Relaxed surfaces of CTa3Ge2Rh (P3m1)

Miller indices refer to the conventional cell with roughly a = 3.2 Å, c = 11.6 Å. A slab's termination, or an adsorbate's site, needn't be the most stable one. Unless it was free, the lattice is the bulk crystal's, which may come from another functional.

A (0001) slab (1 C, 2 Ge, 1 Rh and 3 Ta atoms), relaxed in r2SCAN with the first 3 atoms held:
7
Lattice="3.0775 0 0 -1.5387 2.6652 0 0 0 25.8377" pbc="T T F"
C 0 1.777 10.906
Ta 1.539 0.888 12.142
Ge 0 0 14.262
Ge 1.539 0.888 7.385
Ta 0 0 9.669
Ta 1.539 0.888 16.334
Rh 0 1.777 18.204
